Relaxed surfaces of CuMg3O4 (I4/mmm)

Miller indices refer to the conventional cell with roughly a = 4.1 Å, c = 8.8 Å. A slab's termination, or an adsorbate's site, needn't be the most stable one. Unless it was free, the lattice is the bulk crystal's, which may come from another functional.

A (001) slab (3 Cu, 9 Mg and 12 O atoms, net moment 2.6 μB), relaxed in r2SCAN with the first 8 atoms held:
24
Lattice="4.2196 0 0 0 4.2196 0 0 0 24.7613" pbc="T T F"
Cu 0 0 11.332
O 2.11 0 11.332
O 0 2.11 11.332
Mg 2.11 2.11 11.332
O 0 0 13.429
Mg 2.11 0 13.418
Mg 0 2.11 13.418
O 2.11 2.11 13.408
Mg 0 0 7.121
O 2.11 0 7.115
O 0 2.11 7.115
Cu 2.11 2.11 7.064
O 0 0 9.241
Mg 2.11 0 9.224
Mg 0 2.11 9.224
O 2.11 2.11 9.31
Mg 0 0 15.51
O 2.11 0 15.499
O 0 2.11 15.499
Cu 2.11 2.11 15.509
Mg 2.11 0 17.549
Mg 0 2.11 17.549
O 0 0 17.609
O 2.11 2.11 17.626

A (001) slab (5 Cu, 15 Mg and 20 O atoms, net moment 5 μB), relaxed in r2SCAN:
40
Lattice="4.2196 0 0 0 8.3446 0 0 0 22.7593" pbc="T T F"
Cu 0 0 7.075
O 2.11 4.172 7.056
O 2.11 0 7.177
O 0 2.056 7.162
Mg 2.11 2.068 7.178
Mg 0 4.172 7.183
O 0 6.288 7.162
Mg 2.11 6.276 7.178
Mg 2.11 0 9.277
Mg 0 2.074 9.267
O 2.11 2.095 9.276
O 0 4.172 9.26
Cu 2.11 4.172 9.251
O 2.11 6.249 9.276
Mg 0 6.27 9.267
O 0 0 9.398
Cu 0 0 11.38
O 2.11 0 11.38
O 0 2.115 11.38
Mg 2.11 2.091 11.38
Mg 0 4.172 11.38
O 2.11 4.172 11.38
O 0 6.229 11.38
Mg 2.11 6.254 11.38
O 0 0 13.361
Mg 2.11 0 13.483
Mg 0 2.074 13.492
O 2.11 2.095 13.483
O 0 4.172 13.499
Cu 2.11 4.172 13.508
O 2.11 6.249 13.483
Mg 0 6.27 13.492
O 2.11 0 15.582
O 0 2.056 15.597
Mg 2.11 2.068 15.581
Mg 0 4.172 15.576
O 0 6.288 15.597
Mg 2.11 6.276 15.581
Cu 0 0 15.684
O 2.11 4.172 15.703
